Relaxed structures: Ag(001) on MoN-ended MoN(11−20) (δ-MoN structure)

The metal film is strained to fit the substrate, and the learned potential PET-MAD placed it. DFT then relaxed the substrate's upper half and the film's two nearest planes, with the rest of the film rigid.

The substrate's slab alone (48 Mo and 48 N atoms), relaxed in r2SCAN+rVV10:
96
Lattice="0 5.6299 0 -19.8265 0 0 0 0 27.7855" pbc="T T F"
N -17.503 1.477 5.5
N -7.59 1.477 5.5
N -12.237 4.293 5.5
N -2.324 4.293 5.5
Mo -17.33 0.028 6.699
Mo -12.353 0.037 6.731
Mo -7.416 0.028 6.699
Mo -2.439 0.037 6.731
N -13.862 1.352 6.703
N -3.948 1.352 6.703
Mo -12.409 2.845 6.699
Mo -2.496 2.845 6.699
Mo -17.388 2.851 6.731
Mo -7.475 2.851 6.731
N -15.878 4.165 6.704
N -5.965 4.165 6.704
N -10.904 1.43 6.777
N -0.991 1.43 6.777
N -18.835 4.245 6.776
N -8.922 4.245 6.776
Mo -19.787 0.001 8.04
Mo -9.874 0.001 8.04
Mo -14.703 2.734 7.994
Mo -4.79 2.734 7.994
Mo -9.953 2.817 8.04
Mo -0.04 2.817 8.04
Mo -15.037 5.549 7.994
Mo -5.123 5.549 7.994
N -16.553 1.51 8.051
N -6.64 1.51 8.051
N -13.186 4.325 8.051
N -3.273 4.325 8.051
Mo -12.46 2.806 9.38
Mo -2.546 2.806 9.38
Mo -17.28 5.621 9.38
Mo -7.367 5.621 9.38
N -19.001 1.361 9.497
N -14.044 1.361 9.498
N -9.088 1.361 9.497
N -4.131 1.361 9.498
N -15.696 4.176 9.498
N -10.739 4.176 9.497
N -5.782 4.176 9.498
N -0.826 4.176 9.497
Mo -17.416 2.806 9.615
Mo -7.503 2.806 9.615
Mo -12.324 5.621 9.615
Mo -2.41 5.621 9.615
Mo -14.903 0.021 10.922
Mo -10.005 0.043 10.878
Mo -4.99 0.021 10.922
Mo -0.092 0.043 10.878
N -16.529 1.375 10.907
N -6.616 1.375 10.907
N -11.575 1.542 10.905
N -1.662 1.542 10.905
Mo -14.837 2.836 10.922
Mo -4.924 2.836 10.922
Mo -19.734 2.857 10.878
Mo -9.821 2.857 10.878
N -13.211 4.19 10.907
N -3.297 4.19 10.907
N -18.164 4.356 10.905
N -8.251 4.356 10.905
Mo -12.354 0.016 12.327
Mo -2.44 0.016 12.327
N -18.977 1.332 12.337
N -9.064 1.332 12.337
N -13.99 1.37 12.326
N -4.076 1.37 12.326
Mo -17.386 2.832 12.328
Mo -7.473 2.832 12.328
N -10.762 4.147 12.337
N -0.849 4.147 12.337
N -15.75 4.185 12.326
N -5.837 4.185 12.326
Mo -17.313 0.002 12.539
Mo -7.399 0.002 12.539
Mo -12.427 2.817 12.539
Mo -2.514 2.817 12.539
Mo -15.002 0.071 13.541
Mo -10.074 0.098 13.528
Mo -5.089 0.071 13.541
Mo -0.161 0.098 13.528
Mo -19.665 2.912 13.529
Mo -14.738 2.886 13.541
Mo -9.752 2.912 13.529
Mo -4.824 2.886 13.541
N -16.406 1.493 13.673
N -11.453 1.488 13.708
N -6.493 1.493 13.673
N -1.54 1.488 13.708
N -18.287 4.304 13.708
N -13.333 4.308 13.673
N -8.373 4.304 13.708
N -3.42 4.308 13.673

The strained film alone (56 Ag atoms), relaxed in r2SCAN+rVV10:
56
Lattice="0 5.6299 0 -19.8265 0 0 0 0 27.7855" pbc="T T F"
Ag -18.295 0.278 15.741
Ag -15.463 0.278 15.741
Ag -12.63 0.278 15.741
Ag -9.798 0.278 15.741
Ag -6.966 0.278 15.741
Ag -4.133 0.278 15.741
Ag -1.301 0.278 15.741
Ag -18.295 3.093 15.741
Ag -15.463 3.093 15.741
Ag -12.63 3.093 15.741
Ag -9.798 3.093 15.741
Ag -6.966 3.093 15.741
Ag -4.133 3.093 15.741
Ag -1.301 3.093 15.741
Ag -19.711 1.686 17.817
Ag -16.879 1.686 17.817
Ag -14.046 1.686 17.817
Ag -11.214 1.686 17.817
Ag -8.381 1.686 17.817
Ag -5.549 1.686 17.817
Ag -2.717 1.686 17.817
Ag -19.711 4.5 17.817
Ag -16.878 4.5 17.817
Ag -14.046 4.5 17.817
Ag -11.214 4.5 17.817
Ag -8.381 4.5 17.817
Ag -5.549 4.5 17.817
Ag -2.717 4.5 17.817
Ag -18.294 0.28 19.92
Ag -15.461 0.28 19.92
Ag -12.629 0.28 19.92
Ag -9.797 0.28 19.92
Ag -6.964 0.28 19.92
Ag -4.132 0.28 19.92
Ag -1.299 0.28 19.92
Ag -18.294 3.095 19.92
Ag -15.461 3.095 19.92
Ag -12.629 3.095 19.92
Ag -9.797 3.095 19.92
Ag -6.964 3.095 19.92
Ag -4.132 3.095 19.92
Ag -1.299 3.095 19.92
Ag -19.71 1.687 21.958
Ag -16.878 1.687 21.958
Ag -14.045 1.687 21.958
Ag -11.213 1.687 21.958
Ag -8.38 1.687 21.958
Ag -5.548 1.687 21.958
Ag -2.716 1.687 21.958
Ag -19.71 4.502 21.958
Ag -16.878 4.502 21.958
Ag -14.045 4.502 21.958
Ag -11.213 4.502 21.958
Ag -8.38 4.502 21.958
Ag -5.548 4.502 21.958
Ag -2.716 4.502 21.958
